Relaxed surfaces of Sr2FeAl3O8 (P21)

Miller indices refer to the conventional cell with roughly a = 5.2 Å, b = 8.9 Å, c = 8.5 Å, beta = 93.9°. A slab's termination, or an adsorbate's site, needn't be the most stable one. Unless it was free, the lattice is the bulk crystal's, which may come from another functional.

A (001) slab (12 Al, 4 Fe, 32 O and 8 Sr atoms), relaxed in r2SCAN with the first 27 atoms held:
56
Lattice="5.2425 0 0 0 8.8617 0 0 0 31.1546" pbc="T T F"
Sr 1.046 4.516 12.088
O 4.374 6.464 12.069
Sr 3.626 0.085 12.307
O 0.298 2.033 12.326
O 3.074 4.411 13.571
Al 3.841 5.98 13.674
Al 0.736 1.601 13.974
O 2.487 1.623 14.19
O 2.809 7.31 14.164
O 0.074 8.843 14.161
O 0.07 5.841 14.643
Al 3.349 3.088 14.691
Fe 1.075 7.409 14.817
O 5.041 2.67 14.998
Sr 3.668 8.859 16.157
O 2.776 3.582 16.282
O 1.325 8.013 16.57
Sr 0.433 4.429 16.695
O 4.303 7.101 17.853
Fe 3.026 2.979 18.035
O 4.031 1.411 18.208
Al 0.753 7.519 18.161
O 1.292 2.879 18.688
O 4.027 4.412 18.691
O 1.615 6.053 18.661
Al 3.365 6.032 18.877
Al 0.261 1.549 19.177
O 3.316 3.411 7.8
Sr 4.086 8.842 7.912
O 1.851 8.15 8.004
Sr 1.161 4.49 8.423
O 4.903 7.094 9.371
Fe 3.62 2.971 9.521
Al 1.369 7.601 9.574
O 4.625 1.38 9.772
O 2.218 6.092 10.101
O 1.865 2.913 10.243
O 4.634 4.431 10.2
Al 3.961 6.039 10.408
Al 0.858 1.552 10.725
O 1.638 8.848 10.804
O 1.011 8.84 19.304
Sr 0.619 4.552 20.54
O 3.896 6.495 20.465
Sr 3.184 8.79 20.729
O 4.786 2.048 20.803
O 2.831 4.353 21.754
O 2.138 1.688 22.045
Al 3.515 5.911 22.081
Al 3.448 2.806 22.179
Al 0.45 1.542 22.367
O 5.189 8.74 22.507
O 2.501 7.173 22.702
O 5.111 5.732 22.769
Fe 0.753 7.256 23.103
O 4.731 2.62 23.294

A (001) slab (12 Al, 4 Fe, 32 O and 8 Sr atoms), relaxed in r2SCAN with the first 32 atoms held:
56
Lattice="5.2425 0 0 0 8.8617 0 0 0 32.8515" pbc="T T F"
Sr 1.046 4.516 12.088
O 4.374 6.464 12.069
Sr 3.626 0.085 12.307
O 0.298 2.033 12.326
O 3.074 4.411 13.571
Al 3.841 5.98 13.674
Al 0.736 1.601 13.974
O 2.487 1.623 14.19
O 2.809 7.31 14.164
O 0.074 8.843 14.161
O 0.07 5.841 14.643
Al 3.349 3.088 14.691
Fe 1.075 7.409 14.817
O 5.041 2.67 14.998
Sr 3.668 8.859 16.157
O 2.776 3.582 16.282
O 1.325 8.013 16.57
Sr 0.433 4.429 16.695
O 4.303 7.101 17.853
Fe 3.026 2.979 18.035
O 4.031 1.411 18.208
Al 0.753 7.519 18.161
O 1.292 2.879 18.688
O 4.027 4.412 18.691
O 1.615 6.053 18.661
Al 3.365 6.032 18.877
Al 0.261 1.549 19.177
O 1.028 8.842 19.28
Sr 0.476 4.516 20.545
O 3.803 6.464 20.525
Sr 3.055 0.085 20.763
O 4.97 2.033 20.783
Sr 4.133 8.696 7.933
O 1.834 8.281 8.111
O 4.855 7.19 9.474
Al 1.36 7.545 9.626
O 4.657 1.438 9.725
Fe 3.668 2.969 9.916
O 4.572 4.456 10.205
O 1.952 2.816 10.348
O 2.2 6.13 10.258
Al 3.922 6.081 10.43
Al 0.881 1.494 10.743
O 1.602 8.803 10.887
O 2.501 4.371 21.962
Al 3.221 5.924 22.109
Al 0.18 1.65 22.422
O 2.15 7.246 22.504
O 4.773 0.025 22.647
O 1.903 1.7 22.592
Fe 0.434 7.4 22.937
O 4.688 5.869 23.126
Al 2.742 3.114 23.224
O 4.489 2.759 23.378
O 2.268 3.852 24.738
Sr 5.212 4.266 24.918

A (011) slab (12 Al, 4 Fe, 32 O and 8 Sr atoms, net moment 2 μB), relaxed in r2SCAN with the first 21 atoms held:
56
Lattice="5.2425 0 0 -0.5706 12.2492 0 0 0 27.5073" pbc="T T F"
Al 3.919 1.036 11.928
Sr 3.626 9.467 12.276
O 0.369 0.946 12.439
Al 0.736 11.715 12.436
Sr 1.004 3.39 12.452
O 2.487 11.88 12.577
O 3.347 2.492 12.738
O 2.185 5.923 12.753
Al 3.936 6.056 12.924
O 0.074 10.672 13.689
O 4.374 7.507 13.818
O 4.598 4.756 13.908
Fe 3.597 3.266 14.423
O 2.809 9.565 14.75
O 1.863 3.645 14.964
Sr 3.668 12.062 15.122
Sr 1.046 6.111 15.177
Fe 1.075 10.088 15.154
Al 3.841 8.265 15.314
O 4.602 2.251 15.631
O 1.325 11.734 16.005
O 4.439 11.511 7.891
Fe 3.816 10.001 8.469
O 0.714 2.394 8.563
O 3.145 3.665 8.558
Sr 1.804 0.192 8.758
O 2.036 10.079 8.893
Sr 4.153 6.012 9.249
Al 4.369 2.668 9.349
Fe 1.496 3.895 9.266
O 4.771 8.61 9.291
O 1.83 5.647 9.873
Al 0.942 9.367 10.049
O 3.684 1.301 10.204
O -0.028 3.916 10.301
O 0.336 10.759 10.989
O 1.78 8.259 11.122
Al 1.348 6.578 11.329
O 4.849 6.381 11.484
O 0.055 8.862 16.14
Al 0.791 3.065 16.297
O 2.941 7.186 16.335
O 0.469 4.631 17.034
Al 1.24 0.194 17.521
O 1.472 1.916 17.493
O 4.298 11.613 17.62
Al 3.083 7.209 18.069
Al 2.924 10.793 18.17
O 2.931 9.077 18.418
Sr 0.356 9.085 18.53
Al 0.357 5.436 18.616
O 4.702 6.945 18.578
O 2.018 6.079 18.842
O 1.515 11.506 18.766
Sr 2.824 3.666 19.073
O 5.017 4.194 19.647

A (010) slab (12 Al, 4 Fe, 32 O and 8 Sr atoms), relaxed in r2SCAN with the first 28 atoms held:
56
Lattice="5.2425 0 0 -0.5706 8.4565 0 0 0 31.7977" pbc="T T F"
Sr 3.626 4.338 12.131
O 1.598 2.855 12.236
O 0.074 6.191 12.235
Sr 3.668 8.187 12.218
O 1.895 0.144 13.065
Al 1.323 1.735 13.559
Fe 1.075 6.848 13.668
O 2.809 6.195 13.767
O 4.873 1.428 13.976
O 4.374 4.099 14.613
O 2.185 2.236 15.024
Al 3.936 2.451 15.046
Al 3.841 5.705 15.098
O 0.07 6.674 15.236
Sr 1.004 0.269 16.649
Sr 1.046 4.119 16.562
O 4.598 2.265 16.666
O 3.074 5.602 16.667
O 2.776 8.313 17.496
Al 3.349 6.721 17.989
Fe 3.597 1.609 18.099
O 1.863 2.262 18.198
O -0.201 7.029 18.407
O 0.298 4.357 19.044
Al 0.831 2.751 19.529
Al 0.736 6.005 19.476
O 2.487 6.221 19.455
O 4.602 1.783 19.667
O 4.867 2.205 7.72
Sr 0.541 4.401 7.849
O 2.774 5.406 7.89
Sr 1.038 0.295 8.202
O 2.882 8.269 8.604
Fe 3.765 1.643 9.045
Al 3.255 6.579 9.041
O 2.048 2.281 9.364
O -0.194 6.704 9.353
O 0.262 4.255 10.306
O 4.85 1.507 10.632
Al 0.927 2.665 10.635
Al 0.75 5.92 10.627
O 2.478 6.259 10.651
Sr 3.478 4.255 20.66
Sr 3.913 8.178 20.946
O 1.629 2.823 21.058
O 0.228 6.064 21.227
O 2.102 0.161 21.577
Al 1.518 1.636 22.365
O 3.115 6.224 22.379
Fe 1.49 7.031 22.531
O 5.109 1.234 22.79
O 4.525 3.953 23.001
Al 4.629 5.651 22.963
Al 4.075 2.394 23.457
O 2.467 2.056 23.735
O 0.408 6.622 23.911

A (110) slab (18 Al, 6 Fe, 48 O and 12 Sr atoms), relaxed in r2SCAN with the first 28 atoms held:
84
Lattice="8.4758 0 0 0.3529 10.2903 0 0 0 27.8504" pbc="T T F"
Sr 0.554 5.958 12.204
Sr 4.437 0.599 12.396
Sr 4.392 5.73 12.42
O 2.175 9.339 12.413
O 2.436 3.892 12.507
O 7.379 7.852 12.454
O 6.344 2.358 12.634
Sr 8.275 0.52 12.7
O 4.68 8.239 13.053
Al 6.295 8.333 13.744
Al 3.042 8.441 13.664
O 2.484 6.789 13.845
Al 2.534 3.016 14.035
O 6.525 10.057 14.01
O 1.449 1.655 14.238
Al 5.787 2.998 14.168
O 4.149 2.365 14.287
O 5.735 4.741 14.301
O 8.46 5.513 14.624
O 3.093 9.399 15.126
Fe 1.716 5.846 15.247
O 6.392 7.419 15.25
Al 6.834 5.703 15.275
O 2.303 4.082 15.416
Al 1.642 0.426 15.497
Fe 6.76 0.471 15.636
O 6.654 2.337 15.56
O 0.369 10.055 15.646
Sr 0.755 8.378 7.938
O 2.211 2.114 7.976
O 7.233 9.593 8.048
O 6.656 4.839 8.062
O 2.748 6.806 8.108
Sr 4.644 3.188 8.201
Sr 4.706 8.4 8.226
Sr 0.176 3.375 8.351
O 4.524 0.594 8.577
Al 2.863 0.96 9.084
Al 6.199 0.449 9.151
O 2.574 9.598 9.228
O 6.635 2.165 9.356
Al 2.878 5.812 9.525
Al 6.155 5.541 9.561
O 4.454 5.023 9.796
O 6.095 7.281 9.838
O 1.734 4.502 9.862
O 0.342 8.053 10.248
O 3.109 1.831 10.623
Fe 2.079 8.556 10.732
Al 7.153 8.322 10.772
O 6.628 10.012 10.789
Fe 7.076 2.99 11.038
Al 1.994 3.137 10.982
O 7.017 4.847 10.968
O 2.763 6.854 10.963
O 0.378 2.417 11.09
Sr 0.228 3.302 16.604
Sr 4.466 8.184 16.824
Sr 4.01 3.076 16.916
O 1.796 6.622 16.943
O 2.004 1.248 17.033
O 7.004 5.184 16.956
Sr 8.269 8.159 17.053
O 6.407 9.926 17.135
O 4.347 5.698 17.6
Al 2.712 5.798 18.241
Al 5.969 5.695 18.3
O 2.161 4.124 18.397
O 4.105 9.858 18.508
Al 2.187 0.303 18.552
Al 5.35 0.223 18.665
O 5.386 1.98 18.662
O 6.412 7.364 18.661
O 1.394 9.259 18.747
O 8.17 2.767 19.073
Al 6.516 3.048 19.328
Fe 1.422 3 19.629
O 6.042 4.62 19.647
O 2.595 6.747 19.674
O 2.168 1.441 19.896
Al 1.488 7.989 19.896
O 6.533 9.931 20.086
Fe 6.914 8.21 20.23
O 8.557 7.75 20.814
